Relaxed surfaces of NbMg4Rh4Ga (Amm2)

Miller indices refer to the conventional cell with roughly a = 4.4 Å, b = 4.4 Å, c = 16.5 Å. A slab's termination, or an adsorbate's site, needn't be the most stable one. Unless it was free, the lattice is the bulk crystal's, which may come from another functional.

A (001) slab (1 Ga, 4 Mg, 1 Nb and 4 Rh atoms), relaxed in RPBE with the first 2 atoms held:
10
Lattice="4.4281 0 0 0 4.4452 0 0 0 21.1517" pbc="T T F"
Nb 0 0 10.592
Mg 2.214 2.223 10.559
Mg 0 0 7.346
Ga 2.214 2.223 7.588
Rh 2.214 0 8.935
Rh 0 2.223 8.934
Rh 2.214 0 12.118
Rh 0 2.223 12.118
Mg 0 0 13.74
Mg 2.214 2.223 13.664

A (001) slab with CO added as an adsorbate (1 C, 2 Ga, 8 Mg, 2 Nb, 1 O and 8 Rh atoms), relaxed in RPBE with the first 12 atoms held:
22
Lattice="4.4281 4.4452 0 -4.4281 4.4452 0 0 0 21.1517" pbc="T T F"
Mg 0 0 6.162
Mg -2.214 2.223 6.238
Mg 2.214 2.223 6.238
Mg 0 4.445 6.162
Rh 0 2.223 7.783
Rh -2.214 4.445 7.783
Rh 2.214 4.445 7.783
Rh 0 6.668 7.783
Nb 0 0 9.31
Mg -2.214 2.223 9.342
Mg 2.214 2.223 9.342
Nb 0 4.445 9.31
Rh 0 2.214 10.96
Rh -2.222 4.445 10.96
Rh 2.222 4.445 10.96
Rh 0 6.676 10.96
Ga -2.214 2.223 12.286
Ga 2.214 2.222 12.286
Mg 0 4.445 12.535
Mg 0 0 12.635
C -4.426 4.445 14.882
O -4.424 4.445 16.033

A (001) slab with CO added as an adsorbate (1 C, 2 Ga, 8 Mg, 2 Nb, 1 O and 8 Rh atoms), relaxed in RPBE with the first 12 atoms held:
22
Lattice="4.4281 4.4452 0 -4.4281 4.4452 0 0 0 21.1517" pbc="T T F"
Mg 0 0 6.096
Mg 0 4.445 6.096
Ga -2.214 2.223 6.338
Ga 2.214 2.223 6.338
Rh 0 2.223 7.684
Rh -2.214 4.445 7.685
Rh 2.214 4.445 7.685
Rh 0 6.668 7.684
Nb 0 0 9.342
Mg -2.214 2.223 9.309
Mg 2.214 2.223 9.309
Nb 0 4.445 9.342
Rh -0.012 2.223 10.864
Rh -2.214 4.433 10.865
Rh 2.214 4.457 10.864
Rh 0.013 6.668 10.865
Mg 2.214 2.223 12.379
Mg -0.001 0.001 12.48
Mg -2.213 2.223 12.477
Mg 0 4.445 12.481
C 2.213 6.645 14.712
O 2.21 6.634 15.87

A (001) slab with CO added as an adsorbate (1 C, 2 Ga, 8 Mg, 2 Nb, 1 O and 8 Rh atoms), relaxed in RPBE with the first 12 atoms held:
22
Lattice="4.4281 4.4452 0 -4.4281 4.4452 0 0 0 21.1517" pbc="T T F"
Mg 0 0 6.096
Mg 0 4.445 6.096
Ga -2.214 2.223 6.338
Ga 2.214 2.223 6.338
Rh 0 2.223 7.684
Rh -2.214 4.445 7.685
Rh 2.214 4.445 7.685
Rh 0 6.668 7.684
Nb 0 0 9.342
Mg -2.214 2.223 9.309
Mg 2.214 2.223 9.309
Nb 0 4.445 9.342
Rh 2.213 4.451 10.803
Rh 0.012 2.255 10.936
Rh -2.22 4.461 10.871
Rh -0.01 6.662 10.896
Mg 2.253 2.269 12.486
Mg 4.36 4.419 12.51
Mg 2.158 6.659 12.482
Mg 0.051 4.514 12.561
C -0.137 2.217 13.02
O 0.71 2.855 13.818
